Relaxed structures from a DFT study of Si on C's site near the interface of SiO2 on the polar faces of 4H-SiC

They can include metastable forms and reference structures, such as a clean host or a free molecule. Learned potentials proposed many of the starting structures, and made any amorphous part.

A periodic cell (C90H8O63Si121), relaxed in r2SCAN:
282
Lattice="11.0972 0 0 -0.4268 11.089 0 -0.8096 0.6209 25.9901" pbc="T T T"
C 4.107 4.609 0.375
C 3.184 7.689 0.51
C 4.943 1.645 0.617
C 0.95 5.298 0.572
C 10.853 0.126 0.744
C 7.958 1.05 0.72
C 1.89 2.394 0.737
C 6.157 6.874 0.657
C 8.281 9.036 0.686
C 2.323 10.579 0.718
C 10.008 3.061 0.752
C 7.041 3.899 0.759
Si 2.746 5.86 0.782
C 9.181 6.075 0.79
C 0.185 8.304 0.781
C 5.31 9.829 0.756
Si 3.633 2.903 1.199
Si 6.599 2.186 1.336
Si 0.609 3.591 1.347
Si 5.744 5.14 1.256
Si 7.85 7.332 1.334
Si 4.88 8.097 1.295
Si 1.897 8.836 1.304
Si 7.037 10.334 1.252
Si 4.039 11.052 1.336
Si 1.462 0.676 1.358
Si 8.744 4.326 1.376
Si -0.217 6.592 1.392
Si 9.984 9.513 1.363
Si 9.631 1.377 1.473
Si 2.738 5.848 2.996
C 3.646 2.838 3.145
C 1.462 0.697 3.242
C 6.596 2.159 3.225
C 0.572 3.576 3.239
C 8.758 4.357 3.25
C 5.796 5.101 3.174
C 7.851 7.337 3.218
C 4.917 8.126 3.194
C 1.885 8.886 3.21
C 9.992 9.538 3.247
C 7.043 10.335 3.174
C 4.044 11.022 3.22
C 9.585 1.387 3.31
C -0.295 6.598 3.263
Si 6.173 0.437 3.847
Si 3.199 1.15 3.84
Si 5.315 3.391 3.836
Si 7.474 5.591 3.839
Si 6.602 8.613 3.821
Si 0.177 1.89 3.904
Si 8.299 2.639 3.878
Si 2.293 3.921 3.889
Si 10.451 4.853 3.885
Si 4.649 6.406 3.882
Si 1.339 7.233 3.915
Si 9.54 7.824 3.87
Si 3.607 9.31 3.854
Si 0.606 10.075 3.864
Si 8.72 10.764 3.885
C 6.168 0.425 5.745
C 5.31 3.391 5.743
C 7.449 5.602 5.738
C 6.59 8.58 5.729
C 3.186 1.171 5.751
C 0.192 1.903 5.786
C 8.296 2.64 5.763
C 2.334 4.094 5.776
C 10.449 4.86 5.769
C 4.488 6.36 5.765
C 1.463 7.109 5.786
C 9.575 7.819 5.761
C 3.605 9.305 5.757
C 0.616 10.046 5.766
C 8.72 10.766 5.77
Si 1.478 0.679 6.399
Si 9.574 1.402 6.385
Si 6.585 2.145 6.374
Si 3.618 2.883 6.404
Si 0.628 3.626 6.4
Si 8.731 4.368 6.371
Si 5.744 5.114 6.377
Si 2.76 5.852 6.355
Si -0.235 6.591 6.389
Si 7.86 7.337 6.36
Si 4.892 8.085 6.388
Si 1.901 8.823 6.406
Si 10.006 9.543 6.393
Si 7.014 10.289 6.393
Si 4.037 11.029 6.387
C 7.859 7.34 8.239
C 1.477 0.681 8.292
C 9.575 1.4 8.259
C 6.581 2.134 8.261
C 3.617 2.887 8.298
C 0.636 3.634 8.273
C 8.729 4.364 8.252
C 5.731 5.115 8.256
C 2.757 5.85 8.268
C -0.223 6.59 8.26
C 4.887 8.078 8.278
C 1.905 8.813 8.291
C 10.009 9.544 8.281
C 7.013 10.289 8.287
C 4.035 11.029 8.288
Si 6.993 3.862 8.848
Si 9.155 6.121 8.838
Si 7.873 0.925 8.92
Si 4.885 1.657 8.947
Si 1.908 2.409 8.932
Si 10.034 3.113 8.862
Si 4.032 4.617 8.919
Si 1.05 5.356 8.913
Si 6.163 6.839 8.897
Si 3.186 7.574 8.918
Si 0.193 8.311 8.908
Si 8.294 9.054 8.906
Si 5.308 9.795 8.93
Si 2.331 10.536 8.924
Si -0.666 11.275 8.911
C 10.046 3.101 10.723
C 6.983 3.853 10.699
C 9.156 6.125 10.687
C 7.877 0.929 10.833
C 1.905 2.416 10.838
C 4.035 4.617 10.829
C 1.049 5.351 10.825
C 6.164 6.836 10.794
C 3.19 7.575 10.826
C 0.19 8.304 10.799
C 8.293 9.052 10.803
C 5.308 9.792 10.834
C 2.325 10.534 10.811
C -0.67 11.282 10.805
C 4.88 1.656 10.876
Si 8.729 4.361 11.119
Si 1.47 0.683 11.42
Si 5.768 5.098 11.4
Si -0.261 6.568 11.407
Si 7.878 7.306 11.401
Si 1.893 8.807 11.426
Si 10.01 9.55 11.407
Si 9.584 1.432 11.464
Si 6.605 2.169 11.463
Si 3.6 2.908 11.506
Si 0.601 3.629 11.465
Si 2.762 5.851 11.463
Si 4.899 8.067 11.472
Si 7.019 10.286 11.451
Si 4.02 11.005 11.488
C 8.736 4.344 12.843
C 1.474 0.683 13.277
C 5.812 5.085 13.282
C -0.288 6.54 13.31
C 7.897 7.277 13.299
C 1.874 8.802 13.301
C 10.013 9.565 13.278
C 7.019 10.284 13.34
C 9.582 1.458 13.445
C 6.617 2.18 13.397
C 0.562 3.632 13.42
C 2.78 5.865 13.37
C 4.916 8.059 13.417
C 4.016 10.985 13.408
C 3.581 2.926 13.469
Si 7.633 5.444 13.816
Si 8.352 2.884 13.9
Si 10.193 4.799 13.868
Si 4.551 6.303 13.936
Si 1.418 7.079 13.908
Si 9.593 7.821 13.862
Si 0.615 10.051 13.898
Si 8.726 10.783 13.945
Si 6.165 0.431 13.973
Si 3.161 1.152 13.972
Si 0.224 1.88 14.006
Si 5.344 3.416 13.975
Si 2.245 4.199 14.049
Si 6.659 8.532 13.978
Si 3.553 9.221 14.04
C 8.716 4.414 15.167
H 1.256 7.154 15.354
O 9.537 7.954 15.494
O 0.67 10.218 15.546
O 6.043 0.426 15.588
O 2.959 1.033 15.605
O 5.502 3.623 15.609
O 4.785 6.164 15.567
O 6.985 8.569 15.612
O 8.731 10.526 15.579
O 0.431 1.666 15.668
O 1.994 4.479 15.666
O 3.319 8.944 15.656
Si 8.484 9.014 16.146
Si 1.534 0.55 16.233
H 8.695 4.455 16.253
Si 5.179 4.913 16.535
Si 6.22 0.737 17.148
H 10.4 1.746 17.096
Si 2.392 5.129 17.105
O 2.432 6.745 17.105
Si 3.079 8.238 17.113
O 7.443 1.78 17.3
O 3.873 4.569 17.425
O 6.271 5.274 17.665
O 8.753 8.959 17.714
O 4.885 1.434 17.761
O 4.551 8.159 17.765
O 1.23 11.505 17.834
O 10.008 1.515 17.95
O 6.093 10.393 17.86
O 2.101 9.103 18.071
O 1.485 4.566 18.321
Si 8.598 2.143 18.373
O 8.72 3.765 18.509
Si 5.579 9.052 18.619
O 8.947 6.471 18.691
Si 8.388 7.976 18.94
Si 1.476 10.319 18.941
O 6.776 8.053 19.046
Si 4.552 2.2 19.155
O 2.989 2.589 19.271
Si 5.881 5.026 19.261
O 5.488 3.469 19.418
Si 8.701 5.066 19.476
Si 1.872 3.684 19.64
O 0.052 10.005 19.626
H 4.832 5.92 19.74
O 8.139 1.439 19.758
O 4.828 9.54 19.947
O 7.23 5.218 20.138
O 0.52 2.973 20.181
O 2.49 10.657 20.181
O 4.952 1.15 20.31
O 9.046 8.569 20.278
O 9.805 4.858 20.631
Si 4.05 10.742 20.666
Si 10.087 9.685 20.8
O 2.42 4.64 20.858
Si 8.656 1.153 21.257
Si -0.522 3.583 21.278
O 9.245 10.977 21.287
O 9.508 2.463 21.706
O 1.029 6.675 21.752
O -0.218 9.032 22.054
O 7.343 0.913 22.19
Si 1.641 5.227 22.159
O 4.543 10.607 22.204
O 0.402 4.195 22.483
Si 0.177 7.636 22.739
Si 5.624 11.486 23.046
O 9.912 6.832 23.162
O 2.554 5.469 23.474
O 5.188 1.502 23.805
O 8.721 4.465 24.045
O 1.155 7.926 24.012
O 4.239 3.688 24.13
O 5.111 6.029 24.226
O 3.956 8.232 24.198
O 6.694 8.266 24.243
O 2.373 10.188 24.221
O 9.731 2.053 24.298
O 8.727 10.385 24.32
O 6.181 10.66 24.303
O -0.004 11.295 24.301
O 2.608 1.658 24.355
Si 9.488 5.882 24.397
Si 3.758 5.147 24.517
Si 4.095 2.216 24.718
Si 2.46 8.642 24.671
Si 5.328 7.543 24.769
Si 7.336 9.677 24.823
Si 1.498 11.373 24.861
Si 9.628 11.654 24.869
Si 8.756 3.14 25.017
O -0.213 5.579 25.183
O 7.409 2.158 25.309
O 8.496 6.774 25.325
H 0.996 3.031 25.632
H 6.271 4.495 25.654
H -0.649 8.884 25.675
H 4.477 10.471 25.654

A periodic cell (C90H8O63Si121, charge +1, net moment 1 μB), relaxed in r2SCAN:
282
Lattice="11.0972 0 0 -0.4268 11.089 0 -0.8096 0.6209 25.9901" pbc="T T T"
C 4.104 4.609 0.366
C 3.187 7.689 0.499
C 4.938 1.649 0.614
C 0.945 5.293 0.559
C 6.157 6.877 0.65
C 10.851 0.126 0.74
C 7.954 1.052 0.714
C 1.885 2.392 0.732
C 10.002 3.061 0.749
C 8.281 9.038 0.681
C 2.323 10.578 0.713
C 7.035 3.901 0.756
Si 2.743 5.864 0.752
C 9.18 6.075 0.783
C 0.185 8.305 0.773
C 5.309 9.834 0.751
Si 3.627 2.904 1.185
Si 5.738 5.145 1.241
Si 7.037 10.336 1.242
Si 1.459 0.671 1.349
Si 6.593 2.188 1.331
Si 0.601 3.585 1.336
Si 7.852 7.334 1.321
Si 4.884 8.102 1.281
Si 1.9 8.835 1.285
Si 4.038 11.056 1.328
Si 8.739 4.326 1.366
Si -0.215 6.592 1.37
Si 9.983 9.514 1.353
Si 9.628 1.376 1.466
Si 2.751 5.826 2.974
C 3.636 2.858 3.139
C 1.464 0.686 3.237
C 6.589 2.166 3.221
C 0.56 3.562 3.234
C 8.744 4.359 3.243
C 5.764 5.11 3.166
C -0.252 6.576 3.249
C 7.865 7.332 3.211
C 4.927 8.136 3.188
C 1.905 8.86 3.201
C 10 9.532 3.241
C 7.045 10.338 3.168
C 4.044 11.035 3.216
C 9.581 1.384 3.306
Si 6.173 0.443 3.848
Si 3.192 1.155 3.844
Si 5.306 3.396 3.84
Si 7.466 5.599 3.842
Si 6.615 8.622 3.823
Si 0.168 1.877 3.907
Si 8.293 2.638 3.879
Si 2.26 3.914 3.906
Si 10.441 4.841 3.888
Si 4.652 6.444 3.902
Si 9.552 7.826 3.872
Si 3.619 9.325 3.86
Si 0.605 10.069 3.869
Si 8.72 10.764 3.885
Si 1.337 7.252 3.952
C 6.17 0.426 5.743
C 3.185 1.173 5.75
C 5.307 3.392 5.742
C 7.446 5.602 5.735
C 6.593 8.58 5.726
C 0.192 1.899 5.784
C 8.295 2.638 5.76
C 2.328 4.095 5.778
C 10.446 4.855 5.767
C 4.485 6.367 5.766
C 1.467 7.108 5.789
C 9.581 7.813 5.756
C 3.609 9.309 5.757
C 0.62 10.041 5.763
C 8.723 10.762 5.768
Si 1.48 0.679 6.406
Si 9.573 1.399 6.39
Si 6.585 2.145 6.379
Si 3.619 2.882 6.412
Si 0.622 3.62 6.41
Si 8.727 4.363 6.376
Si 5.744 5.11 6.384
Si 2.764 5.845 6.374
Si -0.239 6.581 6.399
Si 7.861 7.335 6.364
Si 4.896 8.092 6.399
Si 1.91 8.829 6.418
Si 10.008 9.54 6.399
Si 7.017 10.29 6.399
Si 4.041 11.034 6.395
C 7.861 7.34 8.237
C 1.478 0.679 8.292
C 9.574 1.398 8.259
C 6.581 2.134 8.26
C 3.615 2.888 8.298
C 0.635 3.632 8.275
C 8.728 4.364 8.25
C 5.73 5.117 8.255
C 2.757 5.85 8.271
C -0.22 6.588 8.26
C 4.889 8.079 8.28
C 1.907 8.812 8.293
C 10.01 9.543 8.279
C 7.014 10.289 8.287
C 4.035 11.03 8.289
Si 9.155 6.119 8.843
Si 7.873 0.925 8.926
Si 1.907 2.407 8.94
Si 10.032 3.111 8.868
Si 6.993 3.861 8.853
Si 4.033 4.615 8.929
Si 1.05 5.352 8.923
Si 6.165 6.84 8.904
Si 3.189 7.575 8.928
Si 0.194 8.311 8.915
Si 8.295 9.054 8.912
Si 5.31 9.797 8.938
Si 2.333 10.537 8.931
Si -0.666 11.274 8.917
Si 4.886 1.658 8.955
C 10.046 3.101 10.724
C 6.983 3.853 10.7
C 9.157 6.125 10.687
C 7.876 0.929 10.833
C 1.905 2.416 10.839
C 4.035 4.617 10.831
C 1.05 5.35 10.827
C 6.165 6.837 10.795
C 3.191 7.574 10.828
C 0.19 8.303 10.799
C 8.294 9.052 10.803
C 5.308 9.792 10.836
C 2.326 10.533 10.812
C -0.67 11.281 10.806
C 4.88 1.657 10.877
Si 8.729 4.36 11.124
Si 1.469 0.682 11.425
Si 5.77 5.099 11.407
Si -0.26 6.568 11.414
Si 7.879 7.306 11.407
Si 1.894 8.807 11.433
Si 10.011 9.55 11.412
Si 9.584 1.431 11.471
Si 6.605 2.169 11.469
Si 3.6 2.908 11.514
Si 0.6 3.628 11.472
Si 2.762 5.851 11.47
Si 4.9 8.067 11.479
Si 7.019 10.286 11.456
Si 4.02 11.005 11.495
C 8.736 4.344 12.846
C 1.474 0.683 13.278
C 5.813 5.085 13.284
C -0.288 6.54 13.312
C 7.898 7.277 13.3
C 1.875 8.802 13.303
C 10.014 9.565 13.279
C 7.02 10.284 13.341
C 9.582 1.458 13.445
C 6.618 2.181 13.398
C 0.562 3.631 13.42
C 2.781 5.865 13.372
C 4.917 8.059 13.418
C 4.016 10.985 13.409
C 3.581 2.926 13.47
Si 7.633 5.444 13.821
Si 8.353 2.885 13.905
Si 10.193 4.799 13.872
Si 4.551 6.303 13.942
Si 1.418 7.079 13.913
Si 9.594 7.822 13.867
Si 0.616 10.051 13.902
Si 8.727 10.783 13.95
Si 6.165 0.43 13.978
Si 3.162 1.152 13.976
Si 0.224 1.88 14.01
Si 5.345 3.417 13.98
Si 6.66 8.532 13.982
Si 3.553 9.22 14.045
Si 2.245 4.199 14.054
C 8.717 4.414 15.17
H 1.255 7.154 15.359
O 9.537 7.955 15.497
O 0.67 10.219 15.547
O 6.041 0.425 15.59
O 2.959 1.034 15.606
O 5.503 3.624 15.611
O 4.787 6.163 15.569
O 6.987 8.569 15.614
O 8.732 10.527 15.581
O 0.432 1.668 15.668
O 1.99 4.48 15.667
O 3.319 8.941 15.658
Si 1.534 0.551 16.238
Si 8.485 9.015 16.152
H 8.698 4.455 16.256
Si 5.178 4.913 16.541
H 10.405 1.751 17.102
Si 2.389 5.128 17.107
O 2.43 6.744 17.105
Si 3.079 8.236 17.117
Si 6.222 0.734 17.151
O 7.445 1.778 17.297
O 3.87 4.567 17.425
O 6.27 5.275 17.669
O 8.755 8.961 17.718
O 4.887 1.431 17.766
O 4.551 8.156 17.767
O 1.229 11.507 17.836
O 6.096 10.389 17.859
O 10.009 1.515 17.953
O 2.101 9.104 18.072
O 1.48 4.561 18.32
Si 8.598 2.145 18.37
O 8.72 3.766 18.505
Si 5.58 9.049 18.62
O 8.947 6.472 18.69
Si 8.388 7.975 18.943
Si 1.476 10.32 18.941
O 6.777 8.051 19.049
Si 4.553 2.199 19.158
O 2.988 2.583 19.271
Si 5.881 5.026 19.266
O 5.485 3.47 19.423
Si 8.701 5.067 19.473
Si 1.871 3.677 19.636
O 0.05 10.007 19.624
H 4.832 5.92 19.747
O 8.138 1.442 19.758
O 4.828 9.539 19.947
O 7.232 5.216 20.14
O 0.52 2.967 20.184
O 2.487 10.655 20.184
O 4.951 1.151 20.317
O 9.047 8.567 20.283
O 9.806 4.857 20.629
Si 4.047 10.741 20.662
Si 10.085 9.689 20.796
O 2.42 4.635 20.855
Si 8.656 1.155 21.253
Si -0.525 3.582 21.273
O 9.244 10.979 21.292
O 9.507 2.464 21.711
O 1.034 6.68 21.745
Si 1.636 5.226 22.147
O -0.216 9.04 22.056
O 7.345 0.914 22.195
O 4.539 10.603 22.204
O 0.397 4.2 22.482
Si 0.18 7.64 22.725
Si 5.623 11.483 23.037
O 9.918 6.834 23.157
O 2.55 5.47 23.468
O 5.188 1.493 23.812
O 8.712 4.47 24.046
O 1.155 7.925 24.009
O 4.246 3.689 24.13
O 5.114 6.029 24.224
O 3.961 8.234 24.191
O 6.704 8.26 24.242
O 2.378 10.193 24.218
O 9.73 2.056 24.299
O 8.729 10.384 24.319
O 6.177 10.655 24.301
O -0.005 11.295 24.299
O 2.604 1.665 24.357
Si 9.493 5.88 24.383
Si 3.757 5.149 24.497
Si 4.095 2.216 24.709
Si 2.463 8.643 24.652
Si 5.332 7.544 24.755
Si 7.336 9.678 24.812
Si 1.499 11.375 24.85
Si 9.627 11.655 24.859
Si 8.749 3.142 25.008
O -0.209 5.563 25.177
O 7.402 2.162 25.307
O 8.518 6.782 25.324
H 0.991 3.025 25.627
H 4.477 10.478 25.648
H 6.263 4.498 25.651
H -0.65 8.889 25.666

A periodic cell (C90H8O63Si121, charge +2), relaxed in r2SCAN:
282
Lattice="11.0972 0 0 -0.4268 11.089 0 -0.8096 0.6209 25.9901" pbc="T T T"
C 4.101 4.609 0.362
C 0.938 5.292 0.549
C 3.187 7.692 0.494
C 4.936 1.651 0.61
C 6.156 6.878 0.646
C 10.849 0.127 0.736
C 7.952 1.054 0.707
C 1.883 2.393 0.728
C 9.998 3.06 0.745
Si 2.74 5.869 0.743
C 8.28 9.039 0.677
C 5.307 9.836 0.747
C 2.322 10.58 0.708
C 7.031 3.903 0.752
C 9.179 6.075 0.775
C 0.185 8.307 0.767
Si 3.625 2.906 1.178
Si 5.734 5.148 1.233
Si 7.035 10.339 1.233
Si 1.457 0.672 1.342
Si 6.589 2.19 1.325
Si 0.596 3.584 1.329
Si 7.85 7.337 1.313
Si 4.883 8.104 1.273
Si 1.9 8.838 1.275
Si 9.982 9.517 1.345
Si 4.035 11.059 1.322
Si 8.737 4.326 1.359
Si -0.216 6.596 1.36
Si 9.626 1.377 1.46
Si 2.752 5.82 2.967
C 3.635 2.861 3.135
C 1.465 0.684 3.234
C 6.588 2.167 3.218
C 0.558 3.559 3.231
C 8.741 4.359 3.239
C 5.754 5.11 3.161
C -0.237 6.57 3.24
C 7.87 7.33 3.206
C 4.929 8.138 3.184
C 1.909 8.857 3.197
C 10.002 9.531 3.237
C 7.045 10.339 3.164
C 4.044 11.039 3.212
C 9.58 1.383 3.302
Si 6.173 0.445 3.845
Si 3.189 1.156 3.843
Si 5.303 3.397 3.838
Si 7.463 5.602 3.84
Si 6.618 8.626 3.82
Si 0.165 1.874 3.905
Si 8.291 2.638 3.876
Si 2.255 3.914 3.907
Si 10.439 4.839 3.886
Si 4.651 6.453 3.904
Si 9.554 7.829 3.87
Si 3.62 9.33 3.859
Si 0.603 10.07 3.868
Si 8.718 10.765 3.882
Si 1.34 7.259 3.956
C 6.171 0.425 5.741
C 3.185 1.172 5.748
C 5.307 3.391 5.74
C 7.445 5.601 5.732
C 6.595 8.58 5.723
C 0.192 1.897 5.783
C 8.295 2.637 5.758
C 2.327 4.093 5.778
C 10.446 4.854 5.764
C 4.485 6.368 5.764
C 1.468 7.108 5.788
C 9.583 7.811 5.752
C 3.611 9.31 5.755
C 0.622 10.04 5.761
C 8.725 10.76 5.766
Si 1.482 0.678 6.406
Si 9.574 1.398 6.39
Si 6.586 2.143 6.378
Si 3.621 2.88 6.412
Si 0.622 3.618 6.411
Si 8.727 4.36 6.375
Si 5.745 5.106 6.383
Si 2.766 5.84 6.377
Si -0.239 6.577 6.399
Si 7.861 7.333 6.363
Si 4.898 8.092 6.4
Si 1.914 8.83 6.421
Si 10.01 9.539 6.399
Si 7.018 10.29 6.398
Si 4.044 11.034 6.395
C 8.728 4.363 8.248
C 7.862 7.34 8.235
C 1.478 0.678 8.291
C 9.574 1.397 8.259
C 6.58 2.134 8.259
C 3.615 2.888 8.297
C 0.634 3.631 8.275
C 5.729 5.117 8.254
C 2.758 5.85 8.271
C -0.218 6.588 8.26
C 4.89 8.08 8.28
C 1.908 8.812 8.293
C 10.011 9.542 8.278
C 7.014 10.289 8.286
C 4.036 11.03 8.288
Si 9.156 6.117 8.843
Si 7.874 0.924 8.928
Si 1.909 2.405 8.943
Si 10.032 3.109 8.871
Si 6.994 3.858 8.854
Si 4.035 4.612 8.933
Si 1.051 5.35 8.927
Si 6.167 6.839 8.905
Si 3.191 7.574 8.932
Si 0.196 8.31 8.917
Si 8.296 9.053 8.913
Si 5.312 9.796 8.94
Si 2.335 10.536 8.933
Si -0.665 11.273 8.919
Si 4.888 1.656 8.958
C 10.047 3.1 10.726
C 6.983 3.853 10.699
C 9.159 6.125 10.686
C 7.877 0.929 10.834
C 1.906 2.416 10.839
C 4.036 4.617 10.832
C 1.051 5.35 10.829
C 6.166 6.837 10.794
C 3.192 7.574 10.829
C 0.191 8.303 10.799
C 8.295 9.052 10.803
C 5.309 9.793 10.836
C 2.327 10.533 10.812
C -0.67 11.282 10.806
C 4.88 1.657 10.877
Si 8.726 4.363 11.127
Si 1.468 0.683 11.43
Si 5.769 5.101 11.411
Si -0.261 6.569 11.419
Si 7.879 7.309 11.411
Si 1.893 8.808 11.438
Si 10.01 9.552 11.417
Si 9.582 1.432 11.478
Si 6.604 2.17 11.475
Si 3.599 2.909 11.521
Si 0.6 3.629 11.479
Si 2.762 5.853 11.477
Si 4.9 8.069 11.485
Si 7.019 10.288 11.461
Si 4.019 11.006 11.501
C 8.739 4.34 12.847
C 1.476 0.682 13.279
C 5.816 5.083 13.285
C -0.286 6.538 13.314
C 7.901 7.274 13.3
C 1.876 8.801 13.305
C 10.016 9.564 13.28
C 7.021 10.283 13.342
C 9.584 1.456 13.447
C 6.619 2.179 13.4
C 0.564 3.63 13.421
C 2.783 5.864 13.374
C 4.92 8.059 13.419
C 4.017 10.983 13.411
C 3.583 2.926 13.472
Si 7.635 5.444 13.827
Si 8.353 2.885 13.912
Si 10.193 4.8 13.879
Si 4.553 6.303 13.949
Si 1.418 7.08 13.92
Si 9.595 7.822 13.874
Si 0.616 10.052 13.909
Si 6.164 0.43 13.986
Si 3.162 1.152 13.983
Si 0.226 1.879 14.018
Si 5.345 3.417 13.988
Si 6.661 8.533 13.989
Si 8.727 10.782 13.957
Si 2.244 4.201 14.063
Si 3.553 9.22 14.054
C 8.716 4.416 15.173
H 1.254 7.155 15.365
O 9.538 7.955 15.5
O 0.67 10.221 15.549
O 6.04 0.424 15.593
O 2.96 1.033 15.609
O 5.508 3.627 15.614
O 4.792 6.163 15.571
O 6.99 8.567 15.615
O 8.733 10.524 15.584
O 0.436 1.669 15.67
O 1.984 4.482 15.669
O 3.317 8.937 15.66
Si 1.535 0.552 16.247
Si 8.486 9.015 16.162
H 8.696 4.457 16.259
Si 5.179 4.914 16.55
H 10.413 1.766 17.121
Si 2.386 5.128 17.115
O 2.429 6.744 17.103
Si 3.079 8.235 17.125
Si 6.225 0.731 17.159
O 7.449 1.775 17.293
O 3.867 4.564 17.423
O 6.269 5.277 17.676
O 8.755 8.96 17.725
O 4.89 1.425 17.771
O 4.553 8.153 17.767
O 1.23 11.508 17.842
O 6.101 10.383 17.857
O 10.009 1.512 17.962
O 2.101 9.106 18.073
O 1.478 4.558 18.323
Si 8.597 2.146 18.373
O 8.719 3.767 18.499
Si 5.582 9.046 18.624
O 8.948 6.471 18.689
Si 8.388 7.972 18.95
Si 1.474 10.319 18.947
O 6.777 8.048 19.054
Si 4.555 2.197 19.163
O 2.99 2.582 19.269
Si 5.883 5.025 19.275
O 5.488 3.467 19.422
Si 8.703 5.065 19.472
Si 1.871 3.672 19.638
O 0.047 10.006 19.623
O 8.13 1.446 19.759
H 4.833 5.917 19.756
O 4.825 9.54 19.945
O 7.236 5.214 20.145
O 0.523 2.961 20.189
O 2.484 10.653 20.19
O 4.949 1.15 20.325
O 9.047 8.563 20.29
O 9.81 4.855 20.625
Si 4.045 10.739 20.664
Si 10.083 9.69 20.796
O 2.42 4.633 20.856
Si 8.654 1.157 21.252
Si -0.525 3.579 21.272
O 9.24 10.98 21.291
O 9.504 2.464 21.714
O 1.036 6.683 21.741
Si 1.633 5.226 22.142
O -0.215 9.047 22.058
O 7.345 0.913 22.199
O 4.537 10.597 22.207
O 0.393 4.204 22.483
Si 0.18 7.645 22.717
Si 5.622 11.48 23.032
O 9.919 6.837 23.153
O 2.545 5.472 23.468
O 5.187 1.489 23.814
O 8.706 4.473 24.045
O 1.153 7.925 24.009
O 4.249 3.691 24.129
O 5.114 6.028 24.223
O 3.962 8.236 24.187
O 6.709 8.256 24.241
O 2.381 10.196 24.215
O 9.729 2.058 24.297
O 8.729 10.383 24.316
O 6.174 10.654 24.302
O -0.006 11.295 24.296
O 2.599 1.671 24.355
Si 9.493 5.881 24.371
Si 3.755 5.15 24.486
Si 2.462 8.645 24.641
Si 4.094 2.216 24.7
Si 5.332 7.546 24.746
Si 7.336 9.678 24.804
Si 1.498 11.378 24.841
Si 9.625 11.656 24.85
Si 8.746 3.142 25
O -0.212 5.56 25.175
O 7.399 2.162 25.304
O 8.527 6.788 25.323
H 0.989 3.025 25.623
H 6.259 4.499 25.647
H 4.475 10.48 25.644
H -0.65 8.892 25.66
